Relaxed surfaces of Cu3Nb7O19 (P21)

Miller indices refer to the conventional cell with roughly a = 6.1 Å, b = 20.3 Å, c = 6.3 Å, beta = 117.6°. A slab's termination, or an adsorbate's site, needn't be the most stable one. Unless it was free, the lattice is the bulk crystal's, which may come from another functional.

A (131) slab (24 Cu, 56 Nb and 152 O atoms), relaxed in r2SCAN+U with the first 105 atoms held:
232
Lattice="10.5897 0 0 5.0358 22.4514 0 0 0 28.7428" pbc="T T F"
Cu 5.085 13.264 11.84
O 1.195 0.659 11.889
O 11.864 11.896 11.886
Nb 10.475 13.203 11.919
O 13.802 16.67 11.881
O 4.862 20.769 11.884
Cu 2.596 1.934 11.985
O 8.97 0.574 12.089
O 10.317 3.077 12.14
O 9.05 11.795 12.079
Nb 11.956 16.638 12.084
Nb 5.238 16.719 12.099
O 12.064 21.168 12.056
Nb 8.568 16.42 12.15
Nb 6.884 5.015 12.528
O 3.012 9.435 12.496
O 10.844 9.422 12.584
O 9.817 20.625 12.631
Nb 3.497 5.102 12.739
O 4.93 11.58 12.656
O 11.749 18.4 12.729
O 7.059 20.566 12.697
Nb 10.214 5.164 12.792
O 1.651 4.964 12.892
Cu 7.649 12.675 13.006
O 6.817 15.811 13.02
O 5.34 18.306 12.98
Nb 10.359 1.426 13.082
O 7.045 6.903 13.142
Cu 5.16 1.403 13.178
O 5.209 8.935 13.167
Cu 13.117 12.452 13.188
O 10.266 16.183 13.193
O 8.407 18.089 13.225
O 8.598 9.32 13.367
O 10.113 6.85 13.464
O 13.792 20.131 13.611
O 3.703 6.715 13.696
O 4.563 15.653 13.746
O 5.681 4.391 13.824
O 8.388 4.518 13.757
O 10.517 13.518 13.793
Nb 8.544 19.827 13.817
Nb 11.93 20.022 13.759
Nb 5.214 20.154 13.788
O 12.447 15.682 13.888
Nb 6.909 8.46 14.114
O 1.421 2.057 14.248
Nb 3.523 8.538 14.302
O 6.402 13.333 14.258
O 5.141 22.046 14.257
O 3.428 3.928 14.406
Nb 10.239 8.645 14.385
O 12.25 8.493 14.479
Cu 2.509 0.558 14.596
O 9.224 1.944 14.603
O 10.568 4.297 14.585
O 3.615 13.13 14.569
Cu 10.466 11.888 14.739
O 6.656 10.52 14.785
Nb 5.266 11.827 14.818
O 8.593 15.294 14.78
O 10.244 19.393 14.783
O 11.612 21.735 14.788
Cu 7.977 0.558 14.884
O 5.108 1.701 15.039
O 3.841 10.419 14.978
Nb 13.95 15.044 15.049
Nb 6.747 15.262 14.983
Nb 10.62 15.343 14.998
O 6.855 19.792 14.955
O 8.797 21.649 14.989
Nb 1.676 3.639 15.427
O 8.394 8.059 15.395
O 5.636 8.046 15.483
O 4.609 19.249 15.53
Nb 8.879 3.726 15.638
O 10.311 10.204 15.555
O 6.541 17.024 15.628
O 12.44 19.19 15.596
Nb 5.006 3.788 15.692
O 7.032 3.588 15.791
Cu 13.03 11.299 15.905
O 12.198 14.435 15.919
O 10.721 16.93 15.879
Nb 5.151 0.05 15.981
O 1.837 5.527 16.041
Cu 10.541 0.027 16.077
O 10.59 7.559 16.066
Cu 7.908 11.076 16.087
O 5.058 14.807 16.092
O 13.789 16.713 16.124
O 3.389 7.944 16.266
O 4.904 5.474 16.363
O 8.584 18.755 16.51
O 9.085 5.339 16.595
O 9.944 14.277 16.645
O 11.063 3.015 16.723
O 3.179 3.142 16.656
O 5.309 12.142 16.692
Nb 13.925 18.451 16.716
Nb 6.722 18.646 16.658
Nb 10.595 18.778 16.687
O 7.238 14.306 16.787
Nb 1.7 7.084 17.013
O 5.721 18.58 7.643
O 13.691 17.552 7.812
O 11.021 17.905 7.759
Cu 13.749 15.729 7.861
O 3.62 14.065 8.524
O 6.258 15.938 8.534
O 8.432 18.044 8.613
O 3.241 6.714 8.656
O 10.359 6.864 8.684
O 6.342 2.146 8.946
O 1.361 4.55 8.943
Nb 6.564 17.961 8.992
Cu 2.322 3.059 9.12
Cu 7.823 3.18 9.072
O 9.102 4.445 9.149
O 6.54 13.041 9.126
Nb 5.406 14.452 9.172
Nb 10.204 18.271 9.212
O 3.579 1.793 9.363
O 4.874 4.535 9.353
O 7.009 6.433 9.412
Nb 1.423 6.325 9.504
Nb 13.714 18.023 9.525
Nb 8.802 6.231 9.745
O 10.475 20.094 9.708
O 13.681 19.834 9.787
O 15.473 22.072 9.785
Nb 4.646 6.355 9.854
Cu 12.922 14.331 9.893
O 12.291 22.164 9.897
Nb 5.013 2.716 10.035
O 6.566 19.702 9.982
Cu 10.566 3.533 10.135
O 12.008 17.443 10.2
O 4.831 17.516 10.21
O 12.202 8.275 10.261
O 10.358 10.368 10.288
O 4.922 8.277 10.45
O 3.329 10.585 10.42
Cu 7.728 13.515 10.475
Nb 13.896 21.59 10.621
O 8.432 21.66 10.673
O 8.878 8.043 10.777
O 3.005 5.975 10.941
O 9.732 17.052 10.852
Nb 6.582 21.326 10.862
Nb 10.504 21.577 10.94
O 10.827 5.853 10.996
O 5.118 14.9 11.002
Nb 12.099 9.84 11.105
O 7.047 17.022 11.059
O 6.964 10.089 11.212
O 11.64 14.694 11.237
O 5.359 0.993 11.353
O 6.638 3.461 11.419
Nb 8.847 9.745 11.388
Nb 4.772 9.861 11.414
O 8.571 5.408 11.563
O 8.899 14.491 11.583
Cu 7.728 1.967 11.657
O 5.245 5.764 11.692
O 3.849 3.353 11.817
O 6.835 0.787 16.989
O 7.004 6.904 17.121
Nb 8.816 7.134 17.091
O 11.823 11.869 17.243
Cu 12.97 21.774 17.242
Nb 5.056 7.296 17.275
O 10.535 20.605 17.264
O 8.807 2.621 17.35
O 8.942 11.75 17.513
O 4.068 0.566 17.625
O 5.389 2.877 17.62
Cu 5.194 10.541 17.56
Cu 7.789 21.729 17.607
O 11.975 9.028 17.676
Nb 12.015 13.7 17.746
O 6.586 20.353 17.7
Nb 5.492 13.832 17.802
O 13.871 20.28 17.809
O 9.106 8.987 17.924
Nb 10.634 10.248 17.899
O 12.262 18.295 17.934
O 10.523 0.286 17.977
Nb 8.787 13.549 17.977
O 3.31 13.646 18.038
O 4.94 18.358 17.973
Cu 7.257 9.297 18.207
Nb 3.583 2.405 18.348
O 3.328 6.575 18.314
O 5.377 8.906 18.264
O 11.076 6.494 18.404
O 7.185 17.637 18.399
O 9.926 17.825 18.4
Nb 7.161 2.021 18.545
Nb 4.925 20.9 18.537
Nb 10.385 2.379 18.555
O 1.796 1.969 18.74
O 12.002 15.565 18.683
O 6.848 13.151 18.848
Cu 10.853 21.696 18.822
O 10.5 13.401 18.934
O 5.34 15.528 18.882
O 5.677 6.438 19.109
O 8.536 6.551 19.118
O 8.633 15.31 19.196
O 7.107 3.829 19.304
O 8.888 1.684 19.525
O 10.573 3.965 19.541
Nb 12.021 17.149 19.475
Nb 5.42 17.201 19.534
O 6.167 0.942 19.611
Nb 8.697 17.009 19.64
O 3.651 3.755 19.657
O 10.72 10.453 19.678
Nb 4.005 5.646 19.996
Nb 10.125 5.876 20.036
O 13.913 17.292 19.966
Nb 7.069 5.416 20.176
O 5.038 20.534 20.221
Cu 10.833 8.817 20.555
O 10.489 17.085 20.66
O 6.907 17.164 20.715
O 2.969 6.377 21.134
O 5.571 5.248 21.249
O 8.633 5.295 21.22
O 10.831 7.066 21.152

A (041) slab (18 Cu, 42 Nb and 114 O atoms), relaxed in r2SCAN+U with the first 73 atoms held:
174
Lattice="6.1177 0 0 0.6425 30.0845 0 0 0 27.3468" pbc="T T F"
O 1.487 11.117 11.362
Nb 6.109 26.023 11.412
O 2.054 26.208 11.406
Nb 3.55 11.128 11.546
O 2.72 28.863 11.453
O 3.873 20.097 11.774
Cu 3.449 21.932 11.819
O 5.25 5.218 11.947
Cu 2.99 6.993 11.912
O 2.381 17.253 11.947
Cu 6.448 21.821 11.927
Cu 6.109 6.894 12.033
O 0.887 8.541 11.95
O 2.875 23.722 12.016
O 4.429 26.607 11.993
Nb 2.514 2.557 12.342
O 4.579 2.611 12.479
O 4.04 14.931 12.467
O 4.758 17.664 12.488
Nb 0.706 17.805 12.53
Nb 0.596 12.456 12.554
O 5.749 0.225 12.651
O 0.838 3.188 12.839
O 0.614 27.464 12.776
O 4.728 12.147 12.89
O 6.482 24.682 12.88
Nb 2.795 27.416 12.862
O 3.176 9.788 13.016
O 2.421 12.709 13.073
O 1.819 19.274 13.403
Nb 3.859 19.134 13.516
O 2.599 1.109 13.55
O 3.165 4.091 13.619
O 1.189 22.059 13.589
O 2.565 7.204 13.736
Cu 4.61 8.73 13.665
Nb 1.97 23.789 13.695
O 4.339 28.462 13.722
Nb 5.323 3.99 13.758
O 0.666 10.735 13.893
O 5.638 19.579 13.91
Nb 6.165 29.002 13.926
Nb 1.57 9.058 13.979
Nb 3.966 13.66 14.036
O 6.146 13.741 13.98
Cu 5.048 24.131 13.992
O 2.653 25.856 14.025
O 0.621 16.734 14.081
O 2.032 28.695 14.264
O 0.801 5.124 14.446
O 6.117 8.018 14.547
O 4.62 5.656 14.703
O 2.332 14.599 14.762
O 3.541 23.318 14.782
Nb 2.58 5.557 14.853
O 3.589 17.709 14.88
O 3.274 20.496 14.864
Nb 1.116 20.367 14.977
O 4.707 15.219 15.107
Nb 2.568 0.041 15.157
O 4.631 0.226 15.151
O 5.297 2.881 15.198
Nb 0.652 15.231 15.291
O 0.975 24.199 15.519
Cu 6.669 26.035 15.564
O 0.888 0.625 15.738
O 2.352 9.321 15.692
Cu 6.209 11.095 15.657
O 4.107 12.644 15.695
O 5.601 21.356 15.692
Cu 3.55 25.924 15.672
Cu 3.21 10.997 15.778
O 6.094 27.825 15.761
O 3.381 8.235 7.312
O 4.12 13.437 7.453
O 4.681 23.05 7.645
O 1.28 22.75 7.83
Cu 6.364 18.183 8.119
Nb 3.038 22.182 8.175
O 0.848 16.49 8.33
O 5.618 19.869 8.303
O 1.769 29.321 8.38
O 1.425 13.746 8.585
O 3.236 25.976 8.747
O 4.395 29.368 8.812
Nb 3.354 13.809 8.938
Cu 2.448 17.333 8.886
O 3.13 20.479 8.88
Nb 3.572 8.371 8.996
Nb 6.143 28.747 8.965
O 6.01 5.281 9.112
Nb 5.965 23.294 9.097
O 5.43 8.925 9.16
O 1.629 7.905 9.519
O 4.78 15.163 9.549
Nb 0.613 15.046 9.673
O 4.025 17.937 9.745
O 3.14 22.987 9.748
O 6.146 27.059 9.745
O 2.791 10.023 9.786
Cu 1.711 19.593 9.786
O 1.139 24.503 9.847
O 5.283 2.93 9.943
Cu 1.47 4.698 9.918
Nb 4.867 19.563 9.958
Nb 2.796 29.975 10.022
O 3.733 6.612 10.124
Nb 4.645 4.926 10.222
O 2.515 15.443 10.178
O 5.777 21.832 10.169
Nb 3.031 25.057 10.19
Nb 0.826 9.399 10.271
O 3.706 12.587 10.275
O 4.974 24.595 10.337
O 6.546 29.744 10.38
O 3.657 0.924 10.746
O 1.342 1.505 10.772
O 2.895 3.845 10.781
O 6.424 19.255 11.028
Nb 5.448 1.57 11.133
O 5.139 10.374 11.12
O 6.15 16.435 11.127
O 0.445 13.698 11.155
Nb 4.067 16.229 11.245
Nb 5.828 6.55 16.19
O 1.778 6.692 16.198
O 3.166 1.643 16.272
Nb 3.755 16.422 16.272
O 1.121 19.128 16.267
Nb 3.971 21.87 16.304
O 1.821 21.784 16.363
O 2.795 4.366 16.465
O 1.76 16.411 16.507
Nb 5.43 1.582 16.739
O 4.247 7.431 16.743
O 6.298 14.071 16.785
O 3.405 28.837 16.806
O 5.42 17.088 16.983
O 5.865 5.145 17.183
Nb 1.196 23.441 17.215
O 4.277 26.292 17.391
Nb 5.275 28.236 17.376
Nb 2.681 2.929 17.509
O 5.644 11.255 17.469
Cu 1.514 13.036 17.543
O 3.811 14.905 17.541
O 5.423 22.907 17.539
O 3.085 23.626 17.567
O 0.897 2.268 17.693
O 0.53 8.195 17.707
O 5.733 30.066 17.7
Nb 2.563 7.784 17.758
Nb 4.606 13.006 17.827
O 3.787 20.766 17.807
Cu 1.937 28.152 17.773
Nb 0.96 17.675 17.886
O 2.988 17.933 17.997
O 4.409 2.585 18.177
O 3.008 12.248 18.227
Nb 5.443 9.532 18.431
Nb 4.717 24.667 18.389
O 0.585 24.815 18.367
O 3.577 9.219 18.6
O 6.426 27.632 18.623
Nb 4.155 19.214 18.833
O 2.61 6.515 18.901
Cu 2.444 15.055 18.855
O 6.06 18.96 18.867
O 1.067 16.411 19.239
O 5.257 13.364 19.483
Cu 6.257 14.864 19.548
O 6.027 9.869 19.987
O 4.294 24.712 20.03
O 3.578 19.498 20.406

A (21-1) slab (24 Cu, 56 Nb and 152 O atoms), relaxed in r2SCAN+U with the first 90 atoms held:
232
Lattice="11.1142 0 0 5.4687 20.5118 0 0 0 26.94" pbc="T T F"
O 12.09 17.41 11.244
O 8.741 4.911 11.287
O 6.998 11.146 11.313
O 8.328 16.962 11.308
Nb 0.926 3.083 11.416
Nb 10.188 13.34 11.408
O 8.437 8.813 11.537
Nb 4.553 6.632 11.644
Nb 8.447 6.79 11.61
Cu 5.625 9.886 11.593
Nb 6.535 13.056 11.629
O 10.339 15.135 11.649
O 11.889 4.869 11.716
Cu 11.192 10.031 11.675
Nb 13.74 13.215 11.701
Cu 14.093 20.245 11.732
Nb 8.082 20.257 11.728
O 13.716 11.127 11.775
Nb 12.006 6.874 11.939
O 4.186 8.745 12.044
Nb 10.222 17.117 12.026
O 10.194 2.549 12.101
O 2.827 2.965 12.095
O 13.488 15.048 12.07
O 6.675 14.962 12.186
Nb 6.562 16.799 12.237
O 9.85 19.026 12.182
O 4.638 13.037 12.274
Nb 13.781 16.94 12.316
O 12.378 8.744 12.353
O 6.928 18.936 12.478
O 2.786 6.514 12.579
O 7.736 2.739 12.77
O 10.139 6.924 12.773
O 5.224 2.605 12.862
O 11.535 12.854 12.91
O 4.668 16.891 12.88
O 9.023 12.955 13.037
O 13.791 18.851 12.982
Nb 3.032 9.787 13.15
Cu 8.136 9.777 13.143
Cu 5.49 19.893 13.245
Cu 11.036 20.055 13.209
O 7.673 6.571 13.299
O 3.044 0.621 13.437
O 1.008 2.593 13.523
O 5.142 6.573 13.465
O 11.618 16.823 13.503
O 6.566 12.576 13.62
O 13.932 12.972 13.748
O 9.087 16.773 13.661
O 9.762 0.503 13.884
O 4.404 10.752 14.046
Nb 10.225 2.421 14.145
Nb 3.019 2.594 14.123
O 12.092 6.455 14.08
O 6.888 0.476 14.18
O 10.084 4.407 14.174
O 3.272 4.455 14.311
O 12.643 10.69 14.337
O 13.974 16.506 14.332
O 6.621 16.955 14.267
Nb 6.572 2.627 14.439
Nb 4.719 12.884 14.432
Nb 2.979 6.334 14.634
O 2.968 8.357 14.561
Cu 11.27 9.43 14.616
O 6.421 4.413 14.739
Nb 10.198 6.177 14.667
Cu 5.724 9.575 14.698
Nb 12.18 12.6 14.653
Nb 8.272 12.759 14.724
O 4.87 14.679 14.672
O 8.247 10.671 14.799
Cu 8.624 19.79 14.756
Nb 13.728 19.801 14.752
Nb 6.538 6.418 14.963
Nb 4.753 16.661 15.049
O 4.725 2.093 15.124
O 8.473 2.509 15.118
O 9.832 8.289 15.068
O 8.019 14.593 15.094
O 12.321 14.507 15.21
O 15.496 18.57 15.205
O 10.283 12.581 15.298
Nb 12.207 16.343 15.261
Nb 8.312 16.484 15.339
O 6.91 8.288 15.377
O 12.573 18.48 15.501
O 8.432 6.058 15.603
O 3.008 1.741 7.372
O 11.861 3.425 7.419
O 6.363 13.566 7.427
O 13.824 13.678 7.472
O 9.038 18 7.462
O 9.449 1.681 7.666
O 2.947 5.298 7.665
O 3.157 8.526 7.708
O 9.838 5.352 7.825
O 6.82 1.663 7.919
O 6.317 5.185 7.973
O 11.804 7.284 7.965
O 6.287 8.354 7.972
Cu 13.581 10.223 8.049
Nb 2.607 3.357 8.061
Nb 10.118 3.393 8.134
Cu 5.354 9.956 8.085
O 4.516 11.596 8.108
O 13.951 17.533 8.073
O 12.312 11.584 8.266
Nb 4.391 13.412 8.297
O 10.33 13.568 8.32
O 6.334 17.764 8.25
Cu 2.912 0.247 8.51
Nb 2.624 6.992 8.504
Cu 11.042 10.25 8.523
O 4.699 15.463 8.485
Nb 6.424 3.299 8.626
Nb 12.123 13.454 8.576
Nb 8.385 0.294 8.73
Nb 10.098 7.044 8.654
Nb 7.708 13.689 8.658
O 8.06 15.467 8.709
O 9.579 9.077 8.839
O 8.09 11.539 8.807
Nb 6.313 6.839 8.929
Nb 4.722 17.227 8.916
O 15.309 19.674 8.941
O 4.537 3.239 9.025
O 12.294 15.507 8.955
Nb 8.441 17.547 8.992
O 12.427 19.531 9.011
O 8.286 3.602 9.093
Nb 12.541 17.279 9.296
O 8.202 6.895 9.422
O 4.448 6.938 9.537
O 10.297 17.392 9.724
O 10.651 3.124 9.848
O 2.036 3.248 9.781
O 6.008 13.42 9.818
Cu 10.911 20.376 9.842
O 8.165 19.388 9.853
Cu 5.596 20.461 9.94
O 14.458 13.374 9.966
Nb 8.599 10.32 10.064
O 1.953 6.998 10.253
O 8.48 1.101 10.41
O 10.54 6.861 10.406
O 14.296 17.192 10.44
O 6.486 2.989 10.544
O 11.962 13.169 10.516
O 8.375 13.427 10.612
O 5.728 17.164 10.605
O 4.186 0.965 10.789
O 9.975 11.236 10.909
O 6.437 6.912 10.994
O 1.268 0.95 11.093
Nb 4.537 2.833 11.176
Nb 8.529 3.074 11.172
O 4.514 4.846 11.237
O 2.241 2.38 15.758
O 4.674 6.476 15.781
O 10.305 16.536 15.813
O 8.005 18.377 15.812
O 10.877 2.25 15.876
O 3.491 12.49 15.995
O 6.067 12.454 15.964
Cu 3.946 8.672 16.107
Nb 8.689 9.209 16.145
Cu 11.047 19.428 16.194
O 8.914 0.118 16.319
O 2.195 6.214 16.262
O 10.906 6.151 16.365
O 6.602 2.095 16.537
O 6.118 16.265 16.54
O 14.727 16.165 16.643
O 12.174 12.339 16.816
O 9.49 20.323 16.841
O 8.354 12.542 16.884
O 9.822 10.439 16.987
Cu 16.139 20.038 16.966
O 6.591 5.986 17.151
Nb 4.792 1.881 17.304
Nb 8.919 2.091 17.273
O 12.289 16.488 17.356
Nb 1.228 2.57 17.495
O 4.499 3.768 17.547
Nb 10.292 12.584 17.521
O 8.444 16.575 17.507
Nb 8.219 18.857 17.641
O 8.736 3.93 17.654
O 8.417 8.052 17.653
O 4.709 8.853 17.747
O 6.785 19.976 17.67
Cu 11.152 9.447 17.803
Nb 13.994 12.47 17.757
Nb 6.565 12.564 17.836
O 10.203 14.465 17.789
Nb 12.157 6.287 17.902
Nb 4.82 5.6 17.976
Nb 8.566 5.88 17.97
O 1.362 4.366 18.05
O 2.69 1.839 18.219
O 10.714 1.964 18.25
Nb 10.504 16.331 18.201
O 4.739 12.764 18.274
Nb 6.538 16.039 18.33
Nb 14.063 16.102 18.322
O 12.406 8.245 18.363
O 13.842 10.764 18.463
O 13.576 14.224 18.547
O 8.227 1.091 18.588
O 3.147 6.692 18.586
Cu 7.428 9.345 18.574
O 7.109 14.239 18.638
O 9.924 18.312 18.577
O 10.502 6.232 18.714
O 5.427 1.179 18.802
Nb 3.237 8.729 18.838
Cu 13.808 19.744 18.768
O 6.78 11.054 18.94
Cu 4.952 18.495 18.934
Cu 11.022 19.829 18.923
O 4.801 15.794 18.987
O 6.856 17.793 19.022
O 14.16 17.901 18.979
O 10.452 11.932 19.109
O 7.946 5.935 19.533
O 5.367 5.534 19.575
O 11.121 16.135 19.792
Cu 5.417 10.148 19.921
O 3.949 9.08 20.45
